Relaxed structures: Pm-3n W(100) on Fd-3m MgCu2(100)

1 cell of W(100) on 1 of MgCu2(100), with [010] along [011]; the film is strained by −2.6% and −2.6% in the plane and +1.6% along its normal. The learned potential PET-MAD placed the film on the substrate, for up to three pairs of terminations. DFT then relaxed up to 6 Å on each side of the interface, with the rest of the substrate held and the rest of the film rigid, and the same atoms of each slab alone.

The interface (14 Cu, 7 Mg and 20 W atoms), relaxed in r2SCAN+rVV10:
41
Lattice="4.9071 0 0 0 4.9071 0 0 0 38.4" pbc="T T F"
Mg 2.453 4.9 7.526
Cu 0.003 1.243 8.289
Cu 0.002 3.662 8.288
Mg 2.45 2.449 9.163
Cu 1.223 4.904 10
Cu 3.679 4.904 9.992
Mg 4.905 2.452 10.871
Cu 2.455 1.221 11.722
Cu 2.454 3.681 11.721
Mg 4.905 4.906 12.586
Cu 1.227 2.454 13.429
Cu 3.68 2.454 13.429
Mg 2.453 0 14.313
Cu 0 1.217 15.15
Cu 0 3.69 15.15
Mg 2.453 2.453 16.021
Cu 1.21 0 16.909
Cu 3.699 0 16.91
Mg 4.907 2.454 17.853
Cu 2.452 1.269 18.564
Cu 2.452 3.638 18.564
W 4.905 0 19.504
W 1.21 2.454 20.741
W 3.695 2.454 20.741
W 2.452 0 20.757
W 4.906 0 22.026
W 2.452 1.224 23.295
W 4.906 2.454 23.311
W 2.452 3.684 23.295
W 4.906 0 24.589
W 2.452 0.001 25.859
W 1.225 2.454 25.859
W 3.679 2.454 25.858
W 4.905 0.001 27.162
W 2.452 1.223 28.387
W 4.906 2.457 28.364
W 2.451 3.691 28.387
W 4.903 0.005 29.839
W 1.226 2.463 30.757
W 3.677 2.459 30.763
W 2.456 0.008 30.933

The slab of Fd-3m MgCu2(100) alone (14 Cu and 7 Mg atoms), relaxed in r2SCAN+rVV10:
21
Lattice="4.9071 0 0 0 4.9071 0 0 0 24" pbc="T T F"
Mg 2.453 4.9 6.532
Cu 0.003 1.243 7.295
Cu 0.002 3.662 7.294
Mg 2.45 2.449 8.169
Cu 1.223 4.904 9.005
Cu 3.679 4.904 8.998
Mg 4.905 2.452 9.877
Cu 2.455 1.221 10.728
Cu 2.454 3.681 10.726
Mg 4.905 4.906 11.592
Cu 1.227 2.454 12.434
Cu 3.68 2.454 12.434
Mg 2.452 4.906 13.312
Cu 4.906 1.228 14.172
Cu 4.906 3.678 14.173
Mg 2.452 2.453 15.049
Cu 1.213 0 15.886
Cu 3.691 0 15.886
Mg 4.906 2.453 16.898
Cu 2.452 1.27 17.481
Cu 2.452 3.637 17.481

The strained slab of Pm-3n W(100) alone (20 W atoms), relaxed in r2SCAN+rVV10:
20
Lattice="4.9071 0 0 0 4.9071 0 0 0 25.6" pbc="T T F"
W 4.904 0 7.147
W 2.45 0 8.159
W 1.208 2.454 8.317
W 3.693 2.454 8.317
W 4.904 0 9.562
W 2.45 1.224 10.793
W 2.45 3.684 10.793
W 4.904 2.454 10.853
W 4.904 0 12.139
W 2.45 0.001 13.384
W 1.223 2.454 13.384
W 3.677 2.454 13.383
W 4.902 0.001 14.687
W 2.45 1.223 15.913
W 4.904 2.457 15.889
W 2.449 3.691 15.913
W 4.901 0.005 17.364
W 1.224 2.463 18.282
W 3.675 2.458 18.288
W 2.454 0.008 18.458

The interface (14 Cu, 7 Mg and 20 W atoms), relaxed in r2SCAN+rVV10:
41
Lattice="4.9071 0 0 0 4.9071 0 0 0 38.4" pbc="T T F"
Cu 4.903 1.273 7.342
Cu 4.906 3.638 7.342
Mg 2.447 2.456 8.01
Cu 3.673 0 8.945
Cu 1.227 0 8.951
Mg 4.904 2.452 9.813
Cu 2.452 1.229 10.647
Cu 2.453 3.679 10.648
Mg 4.906 4.905 11.526
Cu 1.227 2.454 12.365
Cu 3.68 2.454 12.365
Mg 2.453 0 13.229
Cu 4.907 1.226 14.09
Cu 4.907 3.681 14.091
Mg 2.452 2.454 14.976
Cu 1.24 0.001 15.799
Cu 3.666 0.001 15.799
Mg 4.906 2.455 16.726
Cu 2.453 1.256 17.575
Cu 2.453 3.654 17.576
Mg 4.906 0.002 18.221
W 2.453 0.001 19.819
W 1.222 2.455 19.832
W 3.684 2.455 19.832
W 4.906 0.001 20.982
W 2.452 1.225 22.336
W 4.906 2.455 22.346
W 2.453 3.685 22.337
W 4.906 0.001 23.576
W 2.452 0.002 24.887
W 1.226 2.455 24.888
W 3.681 2.454 24.887
W 0 0.002 26.146
W 0.001 2.456 27.423
W 2.454 1.22 27.451
W 2.452 3.688 27.452
W 0.001 0.002 28.714
W 1.239 2.458 29.91
W 3.678 2.456 29.911
W 2.457 0.004 30.147
W 0.004 0 31.135

The slab of Fd-3m MgCu2(100) alone (14 Cu and 7 Mg atoms), relaxed in r2SCAN+rVV10:
21
Lattice="4.9071 0 0 0 4.9071 0 0 0 24" pbc="T T F"
Cu 4.903 1.273 6.527
Cu 4.906 3.638 6.528
Mg 2.447 2.456 7.195
Cu 1.227 0 8.137
Cu 3.673 0 8.13
Mg 4.904 2.452 8.998
Cu 2.452 1.229 9.832
Cu 2.453 3.679 9.834
Mg 4.906 4.905 10.712
Cu 1.227 2.454 11.55
Cu 3.68 2.454 11.55
Mg 2.453 0 12.416
Cu 0 1.228 13.284
Cu 0 3.679 13.284
Mg 2.453 2.454 14.148
Cu 1.225 0 15.021
Cu 3.681 0 15.021
Mg 4.907 2.454 15.874
Cu 2.453 1.258 16.725
Cu 2.453 3.65 16.725
Mg 4.906 0 17.494

The strained slab of Pm-3n W(100) alone (20 W atoms), relaxed in r2SCAN+rVV10:
20
Lattice="4.9071 0 0 0 4.9071 0 0 0 25.6" pbc="T T F"
W 2.451 0.004 7.136
W 1.23 2.452 7.293
W 3.675 2.463 7.294
W 4.905 0.004 8.192
W 2.452 1.22 9.675
W 4.904 2.457 9.702
W 2.45 3.695 9.675
W 4.904 0.004 10.887
W 2.45 0.004 12.218
W 1.224 2.458 12.219
W 3.679 2.457 12.218
W 4.905 0.004 13.477
W 2.452 1.223 14.782
W 4.906 2.459 14.754
W 2.451 3.691 14.783
W 4.906 0.004 16.045
W 1.238 2.46 17.241
W 3.676 2.458 17.242
W 2.455 0.007 17.478
W 0.003 0.003 18.465

The interface (14 Cu, 7 Mg and 20 W atoms), relaxed in r2SCAN+rVV10:
41
Lattice="4.9071 0 0 0 4.9071 0 0 0 38.4" pbc="T T F"
Mg 2.453 4.9 7.228
Cu 0.003 1.243 7.991
Cu 0.002 3.662 7.99
Mg 2.45 2.449 8.865
Cu 1.223 4.904 9.701
Cu 3.679 4.904 9.694
Mg 4.905 2.452 10.572
Cu 2.455 1.221 11.424
Cu 2.454 3.681 11.422
Mg 4.905 4.906 12.288
Cu 1.227 2.454 13.13
Cu 3.68 2.454 13.13
Mg 2.452 0 14.031
Cu 4.906 1.232 14.864
Cu 4.906 3.676 14.864
Mg 2.452 2.455 15.758
Cu 1.2 0.002 16.608
Cu 3.703 0.002 16.606
Mg 4.906 2.456 17.493
Cu 2.452 1.187 18.303
Cu 2.452 3.727 18.304
W 4.905 0.003 19.635
W 1.208 2.457 20.152
W 3.696 2.457 20.153
W 2.452 0.004 20.962
W 4.905 1.218 22.487
W 2.451 2.457 22.535
W 4.905 3.696 22.487
W 2.451 0.004 23.671
W 4.904 0.004 25.026
W 1.226 2.457 25.026
W 3.678 2.458 25.027
W 2.452 0.004 26.286
W 0 1.223 27.59
W 2.453 2.459 27.562
W 4.905 3.691 27.592
W 2.453 0.004 28.853
W 3.692 2.46 30.049
W 1.223 2.458 30.05
W 0.002 0.007 30.287
W 2.457 0.003 31.274
